Relaxed structures from a DFT study of CO adsorbed on Rh(111) precovered with 9.9 CO per nm²

They can include metastable forms and reference structures, such as a clean host or a free molecule. Learned potentials proposed many of the starting structures, and made any amorphous part.

A slab (C11O11Rh64), relaxed in rev-vdW-DF2 with the first 32 atoms held:
86
Lattice="10.7803 0 0 -5.3901 9.336 0 0 0 22.5" pbc="T T F"
Rh 0 1.556 6
Rh 2.695 1.556 6
Rh 5.39 1.556 6
Rh 8.085 1.556 6
Rh -1.347 3.89 6
Rh 1.347 3.89 6
Rh 4.043 3.89 6
Rh 6.738 3.89 6
Rh -2.695 6.224 6
Rh 0 6.224 6
Rh 2.695 6.224 6
Rh 5.39 6.224 6
Rh -4.043 8.558 6
Rh -1.348 8.558 6
Rh 1.348 8.558 6
Rh 4.043 8.558 6
Rh 1.347 0.778 8.2
Rh 4.043 0.778 8.2
Rh 6.738 0.778 8.2
Rh 9.433 0.778 8.2
Rh 0 3.112 8.2
Rh 2.695 3.112 8.2
Rh 5.39 3.112 8.2
Rh 8.085 3.112 8.2
Rh -1.347 5.446 8.2
Rh 1.347 5.446 8.2
Rh 4.043 5.446 8.2
Rh 6.738 5.446 8.2
Rh -2.695 7.78 8.2
Rh 0 7.78 8.2
Rh 2.695 7.78 8.2
Rh 5.39 7.78 8.2
Rh 2.698 0.002 10.38
Rh 5.38 0.005 10.38
Rh 10.77 0.002 10.374
Rh 1.346 2.339 10.382
Rh 4.033 2.339 10.361
Rh 6.728 2.34 10.381
Rh 9.422 2.339 10.356
Rh 0.006 4.664 10.369
Rh 2.69 4.666 10.381
Rh 5.39 4.664 10.38
Rh 8.074 4.667 10.369
Rh -1.353 7.011 10.369
Rh 1.337 7.009 10.356
Rh 4.036 7.009 10.374
Rh 6.726 7.008 10.358
Rh 2.698 9.334 10.374
Rh 0.002 1.556 12.638
Rh 2.687 1.554 12.641
Rh 5.385 1.558 12.64
Rh 8.071 1.551 12.639
Rh -1.355 3.905 12.58
Rh 4.04 3.897 12.64
Rh -2.689 6.22 12.575
Rh -0.017 6.222 12.58
Rh 2.696 6.222 12.638
Rh 5.379 6.219 12.638
Rh -4.044 8.569 12.637
Rh 1.344 8.572 12.638
Rh 1.312 3.91 12.661
Rh 6.763 3.907 12.665
Rh -1.35 8.527 12.665
Rh 4.038 8.56 12.655
C 9.423 2.335 14.027
C 1.343 7.01 14.026
C 6.724 7.01 14.025
C 1.342 0.794 14.093
C 6.707 0.797 14.097
C 4.03 2.341 14.072
C 4.026 5.444 14.093
C 1.248 3.948 14.515
C 6.806 3.946 14.519
C -1.362 8.469 14.519
C 4.027 8.567 14.513
O -1.357 2.435 15.204
O -3.968 6.96 15.201
O 1.257 6.961 15.204
O 1.338 0.791 15.27
O 6.713 0.793 15.274
O 4.031 2.341 15.25
O 4.026 5.449 15.27
O 1.227 3.959 15.661
O 6.819 3.958 15.665
O -1.365 8.452 15.665
O 4.023 8.569 15.658

A slab (C11O11Rh64), relaxed in rev-vdW-DF2 with the first 32 atoms held:
86
Lattice="10.7803 0 0 -5.3901 9.336 0 0 0 22.5" pbc="T T F"
Rh 0 1.556 6
Rh 2.695 1.556 6
Rh 5.39 1.556 6
Rh 8.085 1.556 6
Rh -1.347 3.89 6
Rh 1.347 3.89 6
Rh 4.043 3.89 6
Rh 6.738 3.89 6
Rh -2.695 6.224 6
Rh 0 6.224 6
Rh 2.695 6.224 6
Rh 5.39 6.224 6
Rh -4.043 8.558 6
Rh -1.348 8.558 6
Rh 1.348 8.558 6
Rh 4.043 8.558 6
Rh 1.347 0.778 8.2
Rh 4.043 0.778 8.2
Rh 6.738 0.778 8.2
Rh 9.433 0.778 8.2
Rh 0 3.112 8.2
Rh 2.695 3.112 8.2
Rh 5.39 3.112 8.2
Rh 8.085 3.112 8.2
Rh -1.347 5.446 8.2
Rh 1.347 5.446 8.2
Rh 4.043 5.446 8.2
Rh 6.738 5.446 8.2
Rh -2.695 7.78 8.2
Rh 0 7.78 8.2
Rh 2.695 7.78 8.2
Rh 5.39 7.78 8.2
Rh 5.384 0.002 10.378
Rh 10.773 0 10.383
Rh 1.344 2.34 10.383
Rh 4.029 2.337 10.368
Rh 6.734 2.336 10.36
Rh 9.426 2.338 10.369
Rh 0.003 4.666 10.375
Rh 2.687 4.667 10.378
Rh 5.396 4.665 10.356
Rh 8.081 4.67 10.36
Rh -1.352 7.007 10.377
Rh 1.336 7.008 10.367
Rh 4.039 7.009 10.378
Rh 6.729 7.012 10.368
Rh -2.692 9.334 10.379
Rh 2.698 9.335 10.375
Rh 6.729 3.895 12.487
Rh 0.001 1.555 12.633
Rh 2.689 1.552 12.638
Rh 4.062 3.897 12.649
Rh 0.003 6.222 12.607
Rh 2.707 6.217 12.636
Rh 5.394 6.204 12.649
Rh -4.043 8.565 12.638
Rh -1.341 8.554 12.645
Rh 1.351 8.556 12.607
Rh 5.401 1.567 12.684
Rh 8.066 1.566 12.671
Rh -1.365 3.902 12.671
Rh 1.341 3.894 12.66
Rh -2.699 6.209 12.684
Rh 4.036 8.561 12.66
C 1.336 7.008 14.029
C 1.344 0.78 14.095
C 4.077 2.38 14.09
C 9.401 2.352 14.088
C 4.089 5.419 14.108
C 6.715 6.95 14.09
C 6.729 1.072 14.157
C -1.607 5.306 14.157
C 1.315 3.92 14.517
C -1.337 8.552 14.504
C 4 8.571 14.517
O 1.309 7.024 15.209
O 1.34 0.782 15.271
O 6.733 0.959 15.323
O -1.341 2.33 15.265
O 4.028 2.372 15.267
O -1.507 5.36 15.323
O 4.06 5.436 15.283
O 6.698 6.995 15.267
O -1.335 8.551 15.649
O 1.303 3.932 15.662
O 3.984 8.575 15.662

A slab (C11O11Rh64), relaxed in rev-vdW-DF2 with the first 32 atoms held:
86
Lattice="10.7803 0 0 -5.3901 9.336 0 0 0 22.5" pbc="T T F"
Rh 0 1.556 6
Rh 2.695 1.556 6
Rh 5.39 1.556 6
Rh 8.085 1.556 6
Rh -1.347 3.89 6
Rh 1.347 3.89 6
Rh 4.043 3.89 6
Rh 6.738 3.89 6
Rh -2.695 6.224 6
Rh 0 6.224 6
Rh 2.695 6.224 6
Rh 5.39 6.224 6
Rh -4.043 8.558 6
Rh -1.348 8.558 6
Rh 1.348 8.558 6
Rh 4.043 8.558 6
Rh 1.347 0.778 8.2
Rh 4.043 0.778 8.2
Rh 6.738 0.778 8.2
Rh 9.433 0.778 8.2
Rh 0 3.112 8.2
Rh 2.695 3.112 8.2
Rh 5.39 3.112 8.2
Rh 8.085 3.112 8.2
Rh -1.347 5.446 8.2
Rh 1.347 5.446 8.2
Rh 4.043 5.446 8.2
Rh 6.738 5.446 8.2
Rh -2.695 7.78 8.2
Rh 0 7.78 8.2
Rh 2.695 7.78 8.2
Rh 5.39 7.78 8.2
Rh 5.379 -0.001 10.368
Rh 1.341 2.341 10.374
Rh 4.031 2.34 10.358
Rh 6.732 2.343 10.369
Rh 9.423 2.341 10.356
Rh 0.003 4.666 10.374
Rh 2.685 4.67 10.374
Rh 5.393 4.67 10.38
Rh 8.075 4.673 10.38
Rh -1.357 7.008 10.38
Rh 1.337 7.007 10.356
Rh 4.042 7.007 10.382
Rh 6.728 7.007 10.361
Rh -2.695 9.332 10.38
Rh 2.701 9.332 10.369
Rh 5.385 9.334 10.381
Rh 0.001 1.554 12.638
Rh 2.684 1.551 12.637
Rh 5.396 1.552 12.575
Rh 8.069 1.554 12.579
Rh -1.351 3.904 12.638
Rh 4.041 3.901 12.637
Rh -2.7 6.226 12.64
Rh -0.014 6.219 12.638
Rh 2.696 6.224 12.638
Rh 5.382 6.222 12.64
Rh -4.046 8.565 12.64
Rh 1.34 8.573 12.579
Rh 1.343 3.892 12.654
Rh 6.735 3.859 12.664
Rh -1.323 8.575 12.665
Rh 4.007 8.578 12.661
C -1.353 2.341 14.026
C 4.028 2.342 14.024
C 1.338 7.003 14.026
C 1.331 0.776 14.093
C -1.379 5.465 14.097
C 4.037 5.461 14.093
C 6.725 7.009 14.072
C 6.723 3.8 14.519
C 1.331 3.899 14.512
C -1.279 8.614 14.519
C 3.943 8.615 14.515
O 4.117 2.291 15.201
O 9.342 2.293 15.203
O 1.338 7.102 15.203
O 1.331 0.78 15.27
O -1.373 5.461 15.274
O 4.033 5.458 15.27
O 6.726 7.01 15.25
O 6.721 3.783 15.665
O 1.328 3.901 15.658
O -1.266 8.624 15.665
O 3.923 8.627 15.661

A slab (C11O11Rh64), relaxed in rev-vdW-DF2 with the first 32 atoms held:
86
Lattice="10.7803 0 0 -5.3901 9.336 0 0 0 22.5" pbc="T T F"
Rh 0 1.556 6
Rh 2.695 1.556 6
Rh 5.39 1.556 6
Rh 8.085 1.556 6
Rh -1.347 3.89 6
Rh 1.347 3.89 6
Rh 4.043 3.89 6
Rh 6.738 3.89 6
Rh -2.695 6.224 6
Rh 0 6.224 6
Rh 2.695 6.224 6
Rh 5.39 6.224 6
Rh -4.043 8.558 6
Rh -1.348 8.558 6
Rh 1.348 8.558 6
Rh 4.043 8.558 6
Rh 1.347 0.778 8.2
Rh 4.043 0.778 8.2
Rh 6.738 0.778 8.2
Rh 9.433 0.778 8.2
Rh 0 3.112 8.2
Rh 2.695 3.112 8.2
Rh 5.39 3.112 8.2
Rh 8.085 3.112 8.2
Rh -1.347 5.446 8.2
Rh 1.347 5.446 8.2
Rh 4.043 5.446 8.2
Rh 6.738 5.446 8.2
Rh -2.695 7.78 8.2
Rh 0 7.78 8.2
Rh 2.695 7.78 8.2
Rh 5.39 7.78 8.2
Rh 9.424 2.339 10.349
Rh 10.778 0 10.373
Rh 1.346 2.336 10.373
Rh 4.032 2.344 10.358
Rh 6.73 2.336 10.374
Rh -0.001 4.672 10.372
Rh 2.686 4.668 10.385
Rh 5.394 4.666 10.385
Rh 8.08 4.673 10.373
Rh -1.351 7.01 10.379
Rh 1.343 7.005 10.359
Rh 4.038 7.01 10.385
Rh 6.724 7.006 10.359
Rh -2.689 9.332 10.379
Rh -0.009 9.335 10.379
Rh 2.691 9.335 10.372
Rh -0.008 1.56 12.572
Rh 2.686 1.558 12.64
Rh 5.396 1.558 12.639
Rh 8.085 1.556 12.578
Rh -1.348 3.89 12.578
Rh 4.041 3.897 12.636
Rh -2.694 6.218 12.639
Rh -0.003 6.221 12.641
Rh 2.698 6.222 12.639
Rh 5.383 6.221 12.636
Rh -4.048 8.565 12.64
Rh 1.349 8.562 12.641
Rh 1.314 3.876 12.675
Rh 6.766 3.873 12.671
Rh -1.35 8.56 12.657
Rh 4.038 8.594 12.675
C 1.355 0.774 14.057
C 6.718 0.777 14.06
C 4.035 2.34 14.066
C -1.357 5.464 14.06
C 4.031 5.452 14.093
C 1.356 6.997 14.074
C 6.729 7.005 14.066
C 1.246 3.842 14.527
C 6.813 3.846 14.525
C -1.355 8.562 14.514
C 4.033 8.67 14.527
O 1.257 0.83 15.23
O 6.804 0.83 15.234
O 4.038 2.341 15.245
O -1.359 5.362 15.234
O 6.729 7.002 15.245
O 4.033 5.451 15.269
O 1.352 6.999 15.253
O 1.229 3.832 15.673
O 6.826 3.839 15.671
O -1.355 8.562 15.66
O 4.033 8.69 15.673

A slab (C11O11Rh64), relaxed in rev-vdW-DF2 with the first 32 atoms held:
86
Lattice="10.7803 0 0 -5.3901 9.336 0 0 0 22.5" pbc="T T F"
Rh 0 1.556 6
Rh 2.695 1.556 6
Rh 5.39 1.556 6
Rh 8.085 1.556 6
Rh -1.347 3.89 6
Rh 1.347 3.89 6
Rh 4.043 3.89 6
Rh 6.738 3.89 6
Rh -2.695 6.224 6
Rh 0 6.224 6
Rh 2.695 6.224 6
Rh 5.39 6.224 6
Rh -4.043 8.558 6
Rh -1.348 8.558 6
Rh 1.348 8.558 6
Rh 4.043 8.558 6
Rh 1.347 0.778 8.2
Rh 4.043 0.778 8.2
Rh 6.738 0.778 8.2
Rh 9.433 0.778 8.2
Rh 0 3.112 8.2
Rh 2.695 3.112 8.2
Rh 5.39 3.112 8.2
Rh 8.085 3.112 8.2
Rh -1.347 5.446 8.2
Rh 1.347 5.446 8.2
Rh 4.043 5.446 8.2
Rh 6.738 5.446 8.2
Rh -2.695 7.78 8.2
Rh 0 7.78 8.2
Rh 2.695 7.78 8.2
Rh 5.39 7.78 8.2
Rh 5.387 0.002 10.36
Rh 10.773 -0.001 10.378
Rh 1.344 2.341 10.378
Rh 4.034 2.344 10.368
Rh 6.733 2.339 10.377
Rh 9.422 2.34 10.366
Rh 0.004 4.666 10.374
Rh 2.688 4.668 10.383
Rh 5.394 4.666 10.378
Rh 8.079 4.67 10.377
Rh -1.351 7.004 10.36
Rh 1.341 7.006 10.369
Rh 4.039 7.008 10.383
Rh 6.725 7.005 10.368
Rh -2.689 9.333 10.357
Rh 2.698 9.333 10.374
Rh -1.355 8.562 12.487
Rh 0.012 1.549 12.635
Rh 2.699 1.536 12.65
Rh 8.088 1.554 12.607
Rh -1.344 3.888 12.607
Rh 4.043 3.897 12.638
Rh 6.745 3.886 12.644
Rh 2.696 6.223 12.634
Rh 5.384 6.22 12.638
Rh -4.023 8.564 12.65
Rh 5.387 1.54 12.684
Rh 1.341 3.893 12.66
Rh -2.683 6.235 12.684
Rh -0.019 6.234 12.671
Rh 1.33 8.569 12.67
Rh 4.037 8.562 12.66
C 9.423 2.34 14.029
C 1.397 0.75 14.108
C 4.021 2.279 14.09
C 4.038 5.449 14.095
C -4.006 7.048 14.09
C 1.314 7.021 14.088
C 6.488 0.644 14.155
C -1.356 5.732 14.156
C 1.308 3.902 14.517
C 6.746 3.886 14.503
C 4.013 8.586 14.517
O 9.398 2.355 15.209
O 6.587 0.696 15.322
O 1.366 0.767 15.283
O 4.005 2.325 15.267
O 4.034 5.451 15.27
O -1.352 5.62 15.323
O -4.054 7.04 15.267
O 1.352 7 15.264
O 6.746 3.886 15.648
O 1.294 3.906 15.662
O 4.002 8.597 15.662
